Relaxed point defects in LaB3N4 (P-62c)

Each is one defect in a periodic cell, named by the atoms that it adds and removes. Nearby atoms may have rearranged, and its site needn't be the most stable one. Unless it was free, the lattice is the bulk crystal's, which may come from another functional.

One interstitial N atom (B42La14N57, charge +1), loosely relaxed in r2SCAN:
113
Lattice="-2.1985 3.8079 8.772 6.5955 -3.8079 8.772 2.1985 11.4238 0" pbc="T T T"
B 0.087 0.003 0.211
N 2.722 11.035 1.797
N 0.087 2.593 2.192
N 2.192 6.304 2.194
La 1.967 8.753 2.257
B 0.015 2.543 3.762
B 2.208 6.323 3.795
B 4.371 10.157 4.167
N 1.462 -0.017 4.442
N 3.666 1.27 4.387
N 1.487 2.542 4.382
B 2.215 3.811 4.384
N 3.672 3.809 4.393
N 1.486 5.061 4.355
N 3.681 6.356 4.381
N 1.455 7.595 4.432
B 4.411 7.609 4.401
N 3.674 8.881 4.418
N 1.451 10.149 4.417
B 2.189 11.405 4.362
N 1.477 12.679 4.354
B 2.208 1.272 5.007
B 0.021 5.103 4.962
B 4.418 5.077 4.996
B 2.184 8.888 5.033
La 0.019 2.549 6.478
N 0.087 5.198 6.502
N 2.2 1.27 6.597
La 4.409 2.54 6.59
N 4.427 5.077 6.578
La 2.24 6.351 6.574
La 6.621 6.356 6.594
N 2.227 8.905 6.602
N 6.593 8.915 6.575
La -0.001 10.152 6.591
La 4.412 10.157 6.73
B 0.016 5.092 8.064
B 2.204 1.279 8.182
B 6.594 1.262 8.165
B 4.411 5.078 8.168
B 2.204 8.89 8.19
B 6.636 8.884 8.205
B 0.002 12.691 8.172
N -0.715 3.803 8.43
N -0.724 6.354 8.732
B 0.007 7.617 8.748
N 1.487 12.693 8.715
N 5.876 -2.533 8.822
N 3.685 -1.268 8.809
B 4.403 0.001 8.787
N 5.856 0.002 8.77
N 3.664 1.261 8.779
N 5.865 2.542 8.776
N 1.477 2.565 8.81
B 2.21 3.829 8.777
N 3.663 3.811 8.769
B 6.599 3.799 8.763
N 1.48 5.088 8.759
N 5.878 5.063 8.769
N 8.068 6.324 8.805
N 3.689 6.36 8.771
N 1.467 7.623 8.774
B 4.42 7.618 8.788
N 5.878 7.614 8.769
N -0.724 8.873 8.761
N 3.679 8.878 8.815
N 1.481 10.168 8.789
N -0.734 11.405 8.768
B 2.207 11.431 8.782
N 3.668 11.433 8.812
B -0.026 2.625 9.098
B 2.223 6.361 9.347
B 6.596 -1.264 9.353
B 4.389 2.535 9.374
B 6.597 6.335 9.38
B 0.006 10.138 9.366
B 4.421 10.147 9.434
N 1.64 14.188 10.59
La 0.045 5.282 10.94
La 2.204 1.221 10.971
La 6.585 1.264 10.953
N 4.332 2.492 10.959
La 4.37 5.059 10.969
N 6.48 6.322 10.983
N 2.235 6.374 10.966
La 6.668 8.837 10.973
La 2.211 8.892 10.974
N 4.433 10.165 10.99
B 4.385 2.53 12.549
B 6.57 6.341 12.587
B 2.221 6.359 12.58
B 4.418 10.144 12.573
N 5.86 0.004 13.148
N 5.86 2.547 13.114
N 1.44 2.552 13.131
B 4.402 -0.004 13.155
N 3.659 1.256 13.153
B 2.192 3.823 13.151
N 3.64 3.797 13.156
B 6.584 3.8 13.179
N 5.859 5.061 13.182
N 3.674 6.353 13.171
B 4.404 7.616 13.169
N 5.857 7.611 13.177
N 3.681 8.879 13.163
N 5.879 10.157 13.171
N 3.664 11.422 13.17
B 2.206 1.255 13.776
B 4.389 5.07 13.771
B 6.598 8.879 13.762
La 4.413 2.509 15.359
N 4.384 5.062 15.352
N 6.607 8.88 15.353

One interstitial N atom (B42La14N57, charge +3), loosely relaxed in r2SCAN:
113
Lattice="-2.1985 3.8079 8.772 6.5955 -3.8079 8.772 2.1985 11.4238 0" pbc="T T T"
N 0.083 2.563 2.157
N 2.151 6.336 2.184
La 1.859 8.685 2.185
N 3.04 10.83 2.2
B 0.017 2.54 3.715
B 2.202 6.334 3.811
B 4.399 10.163 4.311
N 1.482 12.678 4.331
N 3.668 1.276 4.403
N 1.485 2.539 4.362
B 2.212 3.816 4.381
N 3.666 3.816 4.391
N 1.481 5.068 4.366
N 3.674 6.365 4.373
N 1.461 7.605 4.424
B 4.415 7.612 4.406
N 1.475 10.154 4.389
B 2.201 11.413 4.424
N 3.686 8.892 4.454
N 1.471 -0.014 4.562
B 2.219 1.282 5.037
B 0.008 5.098 4.952
B 4.407 5.082 4.992
B 2.197 8.89 5.028
La -0.003 2.564 6.378
N 0.022 5.104 6.521
N 2.202 1.334 6.621
La 4.415 2.551 6.594
N 4.404 5.091 6.578
La 6.592 6.345 6.566
La 2.218 6.354 6.577
N 2.228 8.906 6.599
N 6.587 8.91 6.587
La -0.008 10.15 6.574
La 4.41 10.167 6.797
B 0.009 5.093 8.084
B -0.003 12.693 8.125
B 2.216 1.282 8.178
B 6.593 1.267 8.153
B 4.396 5.086 8.165
B 2.199 8.89 8.192
B 6.613 8.883 8.183
N -0.728 3.797 8.6
B 6.585 3.801 8.736
N 1.469 5.094 8.745
N -0.725 6.354 8.719
B 0.004 7.621 8.74
N 1.485 12.701 8.715
N 5.884 -2.554 8.764
N 3.687 -1.271 8.825
B 4.404 0.001 8.791
N 5.857 -0.002 8.757
N 3.662 1.262 8.792
N 5.859 2.545 8.768
N 1.453 2.569 8.772
B 2.2 3.845 8.762
N 3.646 3.814 8.773
N 5.869 5.068 8.761
N 8.068 6.343 8.754
N 3.675 6.364 8.771
N 1.461 7.628 8.772
B 4.404 7.619 8.79
N 5.861 7.618 8.764
N -0.725 8.877 8.751
N 3.668 8.882 8.83
N 1.474 10.175 8.785
B 2.212 11.424 8.778
N 3.666 11.441 8.821
B 0.001 2.552 8.862
B 6.61 -1.269 9.329
B 2.215 6.37 9.336
B 6.584 6.353 9.338
B -0.002 10.14 9.334
B 4.384 2.538 9.375
B 4.415 10.149 9.458
La 6.568 1.265 10.941
La 0.069 5.316 10.931
La 2.224 1.228 10.984
N 4.344 2.508 10.96
La 4.361 5.071 10.964
N 6.525 6.337 10.959
N 2.21 6.372 10.963
La 2.208 8.901 10.98
La 6.637 8.856 10.961
N 4.426 10.173 10.997
N 1.811 14.011 10.968
B 4.387 2.539 12.545
B 2.215 6.364 12.592
B 6.581 6.355 12.577
B 4.412 10.148 12.571
B 4.398 -0.001 13.137
N 5.859 0.008 13.098
N 5.863 2.552 13.127
N 3.646 3.811 13.145
N 3.661 1.261 13.155
N 1.453 2.559 13.196
B 2.201 3.836 13.174
B 6.587 3.805 13.177
N 5.869 5.071 13.158
N 3.672 6.359 13.157
B 4.4 7.62 13.155
N 5.858 7.617 13.154
N 3.675 8.882 13.161
N 5.878 10.158 13.16
N 3.666 11.429 13.174
B 6.595 8.88 13.741
B 2.211 1.255 13.795
B 4.393 5.083 13.758
La 4.397 2.552 15.33
N 4.398 5.08 15.34
N 6.625 8.881 15.332
B 4.398 -0.009 17.481
N 5.855 7.603 17.498

One interstitial N atom (B42La14N57, charge -1), loosely relaxed in r2SCAN:
113
Lattice="-2.1985 3.8079 8.772 6.5955 -3.8079 8.772 2.1985 11.4238 0" pbc="T T T"
B 2.294 11.361 0.39
N 2.697 11.157 2.019
N 0.012 2.68 2.207
N 2.214 6.278 2.184
La 2.072 8.877 2.18
B -0.008 2.563 3.784
B 2.203 6.338 3.771
B 4.338 10.208 3.852
B 2.202 11.42 4.272
N 3.665 1.276 4.38
N 1.468 2.556 4.407
B 2.201 3.816 4.389
N 3.66 3.816 4.38
N 1.473 5.073 4.373
N 3.674 6.362 4.379
N 1.45 7.607 4.387
B 4.398 7.626 4.373
N 3.666 8.89 4.364
N 1.445 10.155 4.396
N 1.469 12.699 4.352
N 1.459 -0.002 4.479
B 2.194 1.275 5.004
B 0.008 5.092 4.983
B 4.41 5.084 4.984
B 2.188 8.893 4.975
La -0.003 2.534 6.549
N 0.052 5.133 6.549
N 2.217 1.3 6.608
La 4.406 2.541 6.574
N 4.413 5.073 6.567
La 2.225 6.346 6.571
La 6.637 6.348 6.596
N 2.225 8.88 6.576
N 6.604 8.916 6.56
La 0.018 10.158 6.57
La 4.408 10.157 6.602
B 0.013 5.06 8.143
B 2.209 1.266 8.183
B 6.599 1.255 8.16
B 4.406 5.07 8.156
B 2.211 8.883 8.169
B 6.639 8.871 8.213
B -0.009 12.695 8.175
N -0.687 3.772 8.606
N 3.686 -1.273 8.779
B 4.406 -0.011 8.772
N 5.858 -0.008 8.752
N 3.673 1.25 8.779
N 1.484 2.539 8.847
N 5.864 2.533 8.769
B 2.206 3.812 8.795
N 3.66 3.799 8.761
B 6.598 3.792 8.756
N 1.488 5.076 8.776
N 5.867 5.051 8.754
N -0.727 6.345 8.754
N 8.044 6.316 8.765
N 3.687 6.352 8.752
B 0.005 7.606 8.757
N 1.466 7.613 8.766
B 4.417 7.612 8.766
N 5.872 7.607 8.756
N -0.723 8.866 8.756
N 3.684 8.873 8.779
N 1.48 10.156 8.765
B 2.205 11.422 8.769
N 3.669 11.417 8.78
N 1.484 12.681 8.763
N 5.884 -2.557 8.867
B -0.009 2.58 9.263
B 6.585 -1.265 9.384
B 4.393 2.529 9.368
B 6.599 6.321 9.357
B 2.225 6.354 9.363
B 0.007 10.135 9.367
B 4.422 10.141 9.384
N -0.368 2.796 10.9
La 2.202 1.23 10.957
La 6.584 1.29 10.96
N 4.343 2.5 10.96
La 4.382 5.069 10.96
La -0.026 5.217 10.964
N 6.47 6.315 10.969
N 2.288 6.399 10.962
La 6.68 8.834 10.977
La 2.226 8.892 10.963
N 4.435 10.161 10.968
B 4.384 2.537 12.557
B 6.577 6.338 12.565
B 2.216 6.362 12.557
B 4.413 10.148 12.559
N 3.659 1.262 13.145
N 5.855 2.549 13.144
N 1.446 2.553 13.06
B 2.185 3.819 13.123
N 3.658 11.428 13.147
B 4.397 0.003 13.16
N 5.85 0.012 13.182
N 3.639 3.802 13.16
B 6.587 3.805 13.165
N 5.857 5.063 13.174
N 3.672 6.355 13.176
B 4.403 7.617 13.162
N 5.855 7.614 13.167
N 3.678 8.881 13.153
N 5.873 10.165 13.164
B 2.195 1.269 13.74
B 4.391 5.069 13.77
B 6.607 8.882 13.753
N 6.61 8.871 15.342
La 4.409 2.497 15.376
N 4.392 5.058 15.35
N 5.856 7.589 17.529

One interstitial N atom (B42La14N57, charge -3), loosely relaxed in r2SCAN:
113
Lattice="-2.1985 3.8079 8.772 6.5955 -3.8079 8.772 2.1985 11.4238 0" pbc="T T T"
N -0.069 2.538 2.186
N 2.189 6.342 2.189
La 2.14 8.86 2.186
B -0.014 2.54 3.772
B 2.187 6.35 3.803
B 4.362 10.118 3.76
N 3.655 1.302 4.328
N 1.447 0 4.383
N 1.454 2.559 4.365
B 2.186 3.815 4.388
N 3.635 3.828 4.417
N 1.461 5.078 4.395
N 3.653 6.355 4.4
N 1.448 7.613 4.399
B 4.383 7.616 4.392
N 3.648 8.866 4.413
N 1.459 10.164 4.384
B 2.192 11.427 4.382
N 1.462 12.689 4.389
B 2.214 1.279 4.941
B -0.006 5.085 4.995
B 4.386 5.078 4.994
B 2.189 8.883 4.993
La 4.416 10.192 6.538
N 2.174 1.291 6.57
La 4.36 2.52 6.568
La 0.024 2.559 6.598
N 0 5.085 6.587
N 4.403 5.073 6.584
La 2.193 6.309 6.617
La 6.574 6.352 6.567
N 2.178 8.899 6.571
N 6.564 8.887 6.565
La -0.02 10.154 6.551
B 6.589 1.269 8.147
B 2.188 8.894 8.149
B -0.012 12.694 8.148
B 2.173 1.301 8.198
B 4.376 5.05 8.199
B 0.016 5.085 8.202
B 6.581 8.89 8.158
N 5.873 2.546 8.719
N 8.054 6.357 8.749
N 1.439 7.638 8.735
N 3.659 8.883 8.749
B 2.185 11.427 8.75
N 1.449 12.678 8.723
N 5.856 -2.544 8.753
N 3.658 -1.255 8.759
B 4.383 0.01 8.764
N 5.842 0.005 8.752
N 3.66 1.269 8.759
N 1.426 2.533 8.817
N -0.752 3.809 8.761
N 3.675 3.794 8.816
B 6.587 3.808 8.75
N 1.458 5.113 8.825
N 5.865 5.07 8.777
N -0.745 6.366 8.773
N 3.653 6.357 8.762
B -0.013 7.622 8.755
B 4.382 7.616 8.761
N 5.841 7.619 8.759
N -0.737 8.887 8.752
N 1.455 10.166 8.752
N 3.639 11.424 8.768
B 2.188 3.812 9.296
B 6.583 -1.269 9.371
B -0.035 2.505 9.382
B 4.43 2.544 9.373
B 2.165 6.391 9.39
B 6.582 6.35 9.377
B -0.01 10.159 9.352
B 4.388 10.16 9.368
La 6.626 1.238 10.96
La 2.183 1.394 10.957
N 4.583 2.411 10.954
N 2.185 3.81 10.96
La 0.095 5.018 10.962
La 4.278 5.019 10.96
N 6.619 6.391 10.953
N 2.197 6.582 10.964
La 2.198 8.945 10.961
La 6.588 8.888 10.957
N 4.414 10.106 10.954
N 1.978 13.847 10.957
B 4.43 2.543 12.53
B 2.164 6.388 12.544
B 6.582 6.351 12.527
B 4.39 10.16 12.533
B 2.186 3.812 12.62
N 1.425 2.53 13.096
N 3.674 3.793 13.096
N 5.864 5.073 13.134
N 5.841 7.619 13.147
N 3.639 11.421 13.14
B 4.384 0.01 13.157
N 5.844 0.006 13.17
N 3.66 1.27 13.156
N 5.872 2.548 13.187
B 6.588 3.81 13.162
N 3.651 6.358 13.163
B 4.381 7.612 13.153
N 3.658 8.881 13.159
N 5.856 10.169 13.152
B 2.169 1.297 13.71
B 4.371 5.052 13.715
B 6.585 8.891 13.75
La 4.358 2.548 15.311
N 4.402 5.05 15.329
N 6.566 8.889 15.332
B 4.391 0.004 17.531
N 5.846 7.615 17.52

One interstitial N atom (B42La14N57, charge -2, atomic moments summing to 0.7 μB), loosely relaxed in r2SCAN:
113
Lattice="-2.1985 3.8079 8.772 6.5955 -3.8079 8.772 2.1985 11.4238 0" pbc="T T T"
N -0.018 2.538 2.185
N 2.167 6.34 2.187
La 2.155 8.872 2.186
B -0.009 2.54 3.779
B 2.182 6.347 3.797
B 4.37 10.128 3.768
N 3.65 1.289 4.308
N 1.449 0.001 4.381
N 1.457 2.553 4.373
B 2.185 3.813 4.384
N 3.636 3.821 4.407
N 1.456 5.074 4.387
N 3.649 6.354 4.393
N 1.447 7.614 4.394
B 4.38 7.613 4.391
N 3.649 8.868 4.405
N 1.461 10.166 4.39
B 2.193 11.428 4.383
N 1.463 12.69 4.385
B 2.213 1.271 4.948
B -0.008 5.081 4.989
B 4.384 5.077 4.991
B 2.188 8.883 4.994
La 4.415 10.184 6.543
N 2.19 1.281 6.566
La 4.364 2.521 6.567
La 0.026 2.554 6.595
N 0.003 5.085 6.58
N 4.401 5.076 6.579
La 2.189 6.315 6.609
La 6.577 6.352 6.571
N 2.182 8.892 6.573
N 6.571 8.886 6.568
La -0.02 10.15 6.562
B 2.176 1.293 8.189
B 6.584 1.27 8.157
B 0.011 5.079 8.192
B 4.376 5.055 8.188
B 2.186 8.889 8.151
B 6.581 8.889 8.16
B -0.012 12.694 8.151
N 5.867 2.547 8.748
N 8.056 6.359 8.749
N 1.439 7.629 8.74
B 2.183 11.423 8.749
N 1.451 12.678 8.733
N 5.856 -2.542 8.758
N 3.656 -1.258 8.759
B 4.379 0.008 8.766
N 5.839 0.005 8.766
N 3.657 1.268 8.761
N 1.432 2.53 8.802
N -0.751 3.809 8.758
N 3.674 3.799 8.793
B 6.585 3.812 8.759
N 8.042 3.808 8.752
N 1.452 5.099 8.836
N 5.864 5.075 8.776
N -0.744 6.363 8.764
N 3.651 6.356 8.758
B -0.014 7.621 8.756
B 4.382 7.615 8.759
N 5.842 7.62 8.763
N -0.742 8.882 8.759
N 3.658 8.88 8.751
N 1.452 10.163 8.756
N 3.639 11.418 8.761
B 2.199 3.8 9.221
B 6.586 -1.267 9.364
B -0.027 2.514 9.37
B 4.41 2.553 9.36
B 2.165 6.378 9.386
B 6.59 6.354 9.371
B -0.016 10.155 9.356
B 4.385 10.153 9.362
La 2.137 1.319 10.956
La 6.6 1.256 10.958
N 4.471 2.494 10.957
N 2.282 3.782 10.957
La 0.039 5.051 10.957
La 4.334 5.099 10.958
N 6.634 6.396 10.956
N 2.202 6.533 10.961
La 2.188 8.933 10.958
La 6.595 8.893 10.957
N 4.405 10.114 10.955
N 2.027 13.898 10.955
B 4.41 2.553 12.547
B 2.166 6.377 12.541
B 6.59 6.354 12.539
B 4.387 10.152 12.542
B 2.199 3.8 12.69
N 1.432 2.529 13.107
N 3.675 3.801 13.117
N 5.863 5.075 13.14
N 5.843 7.619 13.149
N 3.638 11.416 13.146
B 4.381 0.009 13.153
N 5.841 0.005 13.155
N 3.656 1.269 13.154
N 5.868 2.547 13.165
B 6.587 3.812 13.156
N 3.65 6.357 13.165
B 4.383 7.613 13.155
N 3.656 8.878 13.156
N 5.856 10.166 13.151
B 2.171 1.292 13.719
B 4.372 5.058 13.729
B 6.587 8.891 13.754
La 4.365 2.55 15.322
N 4.397 5.064 15.342
N 6.576 8.885 15.336
B 4.391 0.005 17.528

One interstitial La atom (B42La15N56, charge +3), loosely relaxed in r2SCAN:
113
Lattice="-2.1985 3.8079 8.772 6.5955 -3.8079 8.772 2.1985 11.4238 0" pbc="T T T"
La 1.852 1.407 2.185
N -0.095 2.627 2.182
N 2.189 6.339 2.18
La 2.238 8.877 2.178
B -0.054 2.572 3.825
B 2.186 6.346 3.76
B 4.386 10.16 3.816
N 1.444 0.001 4.379
N 3.661 1.25 4.428
N 1.438 2.55 4.38
B 2.178 3.813 4.378
N 3.639 3.799 4.365
N 1.453 5.072 4.371
N 3.659 6.347 4.362
N 1.449 7.622 4.361
B 4.385 7.605 4.37
N 3.667 8.877 4.363
N 1.472 10.167 4.403
B 2.189 11.427 4.393
N 1.456 12.69 4.367
B 2.17 1.266 5
B -0.014 5.083 4.984
B 4.386 5.076 4.98
B 2.187 8.884 4.98
La 2.18 6.367 6.532
N 2.174 1.258 6.566
La -0.036 2.528 6.559
La 4.403 2.553 6.563
N -0.027 5.091 6.567
N 4.379 5.079 6.563
La 6.59 6.339 6.563
N 2.182 8.869 6.566
N 6.585 8.869 6.573
La 4.366 10.13 6.573
La -0.004 10.152 6.591
B 2.194 1.254 8.133
B -0.024 5.08 8.136
B 4.391 5.095 8.134
B -0.006 12.69 8.148
B 6.587 1.276 8.152
B 2.185 8.877 8.152
B 6.586 8.881 8.153
B 2.187 3.809 8.503
B 4.381 -0.003 8.735
N 5.832 0.009 8.729
N 3.657 1.26 8.749
N 1.468 2.556 8.705
N 3.632 3.814 8.711
N 1.465 5.059 8.703
N 3.658 6.355 8.749
N 8.069 6.359 8.729
B 4.39 7.611 8.741
N 3.655 8.862 8.737
N 5.855 -2.54 8.764
N 5.85 2.555 8.772
N -0.752 3.811 8.754
B 6.593 3.813 8.764
N 8.046 3.814 8.767
N 5.868 5.084 8.755
N -0.759 6.357 8.763
B -0.02 7.621 8.765
N 1.439 7.607 8.77
N 5.849 7.615 8.765
N -0.745 8.88 8.769
N 1.462 10.154 8.767
N 5.851 10.155 8.761
B 2.187 11.413 8.766
N 3.65 11.406 8.762
N 1.47 12.686 8.769
B 6.541 -1.236 9.312
B -0.01 2.545 9.318
B 4.379 2.535 9.319
B 2.193 6.344 9.308
B 6.634 6.367 9.306
B 4.379 10.101 9.312
B -0.011 10.155 9.369
La 2.236 0.902 10.955
La 6.571 1.308 10.954
N 0.096 2.563 10.953
N 4.3 2.596 10.954
La 2.194 3.808 10.957
La 4.676 5.292 10.954
N 2.166 6.232 10.951
N 6.713 6.364 10.951
La 2.159 8.844 10.955
La 6.588 8.88 10.954
N 4.345 10.023 10.955
B 4.38 2.535 12.59
B 2.192 6.343 12.584
B 6.632 6.365 12.606
B 4.378 10.101 12.599
N 5.849 2.555 13.135
B 6.592 3.812 13.142
N 3.659 6.354 13.149
N 5.849 7.613 13.144
N 5.851 10.156 13.146
N 3.65 11.406 13.149
B 4.381 -0.002 13.17
N 5.831 0.01 13.177
N 3.657 1.26 13.159
N 1.467 2.555 13.202
N 3.633 3.811 13.203
N 5.87 5.084 13.15
B 4.391 7.611 13.166
N 3.657 8.862 13.173
B 2.187 3.807 13.404
B 6.585 8.88 13.75
B 2.196 1.254 13.775
B 4.398 5.096 13.771
La 4.397 2.535 15.346
N 4.392 5.098 15.34
N 6.591 8.875 15.333
B 4.389 0.004 17.512

One interstitial La atom (B42La15N56, charge +2, atomic moments summing to 0.5 μB), loosely relaxed in r2SCAN:
113
Lattice="-2.1985 3.8079 8.772 6.5955 -3.8079 8.772 2.1985 11.4238 0" pbc="T T T"
La 1.855 1.422 2.169
N -0.106 2.635 2.176
N 2.19 6.346 2.183
La 2.224 8.875 2.18
B -0.053 2.573 3.821
B 2.188 6.346 3.766
B 4.392 10.152 3.812
N 1.447 0.002 4.377
N 3.638 1.261 4.41
N 1.434 2.558 4.369
B 2.178 3.816 4.371
N 3.638 3.799 4.361
N 1.45 5.074 4.372
N 3.659 6.346 4.369
N 1.452 7.621 4.364
B 4.384 7.604 4.367
N 3.666 8.876 4.364
N 1.475 10.17 4.401
B 2.193 11.429 4.392
N 1.457 12.693 4.367
B 2.166 1.28 4.991
B -0.02 5.087 4.987
B 4.381 5.066 4.987
B 2.193 8.885 4.987
La 2.181 6.36 6.541
N 2.128 1.292 6.569
La 4.394 2.48 6.558
La -0.034 2.551 6.567
N -0.024 5.102 6.563
N 4.377 5.06 6.564
La 6.58 6.325 6.569
N 6.579 8.816 6.571
N 2.193 8.871 6.564
La 0.005 10.147 6.596
La 4.426 10.167 6.559
B 2.182 1.263 8.137
B 6.594 1.281 8.15
B -0.031 5.086 8.129
B 4.385 5.081 8.131
B 2.192 8.878 8.142
B 6.583 8.869 8.148
B -0.007 12.691 8.149
B 2.185 3.809 8.559
B 4.38 -0.001 8.707
N 5.833 0.014 8.727
N 3.651 1.26 8.738
N 1.469 2.553 8.742
N 3.632 3.812 8.73
N 1.454 5.058 8.722
N 3.657 6.352 8.741
N 8.067 6.361 8.727
B 4.389 7.608 8.736
N 3.659 8.861 8.726
N 5.852 -2.539 8.758
N 5.85 2.555 8.771
N -0.755 3.813 8.75
B 6.593 3.811 8.761
N 8.048 3.812 8.766
N 5.869 5.081 8.753
N -0.761 6.366 8.754
B -0.016 7.624 8.763
N 1.444 7.604 8.765
N 5.849 7.609 8.772
N -0.743 8.882 8.777
N 1.464 10.155 8.766
N 5.855 10.151 8.751
B 2.188 11.414 8.76
N 3.65 11.402 8.756
N 1.47 12.687 8.766
B 6.544 -1.235 9.3
B -0.009 2.547 9.327
B 4.376 2.534 9.321
B 2.192 6.338 9.314
B 6.633 6.363 9.306
B 4.382 10.097 9.3
B -0.009 10.153 9.37
La 2.241 0.901 10.943
La 6.573 1.302 10.949
N 0.078 2.573 10.949
N 4.305 2.583 10.946
La 4.673 5.293 10.947
N 2.183 6.246 10.946
La 2.158 8.85 10.947
La 6.592 8.877 10.944
N 4.357 10.022 10.948
N 6.714 6.372 10.95
La 2.195 3.811 11.066
B 4.382 2.541 12.586
B 2.185 6.34 12.584
B 6.635 6.363 12.604
B 4.379 10.097 12.592
N 5.852 2.556 13.129
B 6.595 3.813 13.138
N 5.878 5.085 13.141
N 5.85 7.613 13.141
N 5.853 10.153 13.141
N 3.647 11.395 13.135
B 4.377 0 13.166
N 5.827 0.01 13.168
N 3.653 1.26 13.155
N 1.469 2.531 13.18
N 3.655 3.824 13.179
N 3.66 6.352 13.152
B 4.389 7.609 13.164
N 3.654 8.859 13.168
B 2.188 3.808 13.572
B 2.184 1.243 13.764
B 4.41 5.09 13.764
B 6.586 8.879 13.751
La 4.343 2.579 15.334
N 4.443 5.118 15.342
N 6.594 8.872 15.333
B 4.388 0.008 17.506

N in place of one La atom (B42La13N57, charge +2, atomic moments summing to 1.4 μB), loosely relaxed in r2SCAN:
112
Lattice="-2.1985 3.8079 8.772 6.5955 -3.8079 8.772 2.1985 11.4238 0" pbc="T T T"
N 1.788 1.275 2.205
N 0.89 1.94 2.199
N 2.167 6.375 2.185
La 2.081 8.899 2.21
B 2.192 6.37 3.795
B 4.377 10.191 3.83
B 0.015 2.545 4.263
N 1.452 0.004 4.445
N 3.655 1.291 4.391
B 2.185 3.833 4.423
N 3.636 3.821 4.366
N 1.462 5.091 4.365
N 3.654 6.37 4.376
N 1.446 7.634 4.389
B 4.383 7.632 4.376
N 3.657 8.893 4.379
N 1.455 10.186 4.376
B 2.215 11.428 4.413
N 1.484 12.711 4.427
N 1.436 2.592 4.565
B 2.198 1.278 4.923
B 0.015 5.091 4.975
B 4.376 5.093 4.985
B 2.186 8.902 4.992
N -0.024 5.043 6.529
N 2.204 1.268 6.639
La 4.357 2.547 6.572
N 4.361 5.099 6.582
La 2.162 6.356 6.582
La 6.573 6.357 6.579
N 2.177 8.908 6.58
N 6.607 8.894 6.558
La -0.01 10.17 6.574
La 4.389 10.181 6.592
La 0.018 2.542 6.765
B 6.592 1.303 8.124
B 6.577 8.901 8.135
B 2.201 1.273 8.207
B 4.377 5.089 8.171
B 2.183 8.905 8.175
B -0.018 12.713 8.198
B -0.004 5.089 8.276
N -0.764 6.405 8.595
N 5.881 -2.515 8.736
N 5.862 2.557 8.748
B -0.017 7.65 8.718
N -0.743 8.911 8.745
N 3.661 -1.261 8.769
B 4.377 -0.001 8.777
N 5.854 -0.005 8.77
N 3.672 1.26 8.8
B -2.185 3.819 8.774
N -0.746 3.822 8.788
B 2.181 3.84 8.825
N 3.642 3.821 8.79
B 6.584 3.827 8.755
N 8.04 3.832 8.768
N 1.456 5.101 8.771
N 5.857 5.091 8.769
N 3.651 6.376 8.789
N 8.051 6.383 8.795
N 1.432 7.635 8.79
B 4.378 7.637 8.776
N 5.844 7.645 8.76
N 3.646 8.896 8.78
N 1.457 10.183 8.78
B 2.19 11.439 8.821
N 3.647 11.437 8.821
B 6.608 -1.253 8.88
N 1.463 2.565 8.863
N 1.454 12.701 8.858
B 4.401 2.543 9.361
B -0.02 2.585 9.437
B 2.16 6.352 9.351
B 6.573 6.382 9.358
B -0.009 10.185 9.355
B 4.381 10.157 9.377
La 6.673 1.32 10.941
N 4.465 2.5 10.935
La 2.213 1.281 10.969
N -0.116 2.509 11.005
La 4.412 5.044 10.952
N 2.25 6.325 10.963
N 6.525 6.432 10.967
La 2.164 8.909 10.97
La 6.554 8.886 10.969
N 4.423 10.13 10.974
B 4.403 2.543 12.474
B 2.161 6.345 12.576
B 6.575 6.38 12.573
B 4.38 10.159 12.568
B 4.377 -0.009 13.125
N 5.854 -0.015 13.094
N 3.663 1.257 13.097
N 5.872 2.548 13.1
N 1.46 2.566 13.137
B 2.175 3.838 13.113
N 3.646 3.825 13.084
B 6.589 3.824 13.143
N 3.656 6.376 13.13
N 3.644 11.438 13.142
N 5.859 5.087 13.151
B 4.38 7.637 13.156
N 5.847 7.645 13.176
N 3.647 8.896 13.163
N 5.857 10.163 13.173
B 2.176 1.281 13.738
B 4.379 5.095 13.726
B 6.581 8.904 13.801
La 4.394 2.538 15.146
N 4.36 5.066 15.326
N 6.612 8.911 15.378
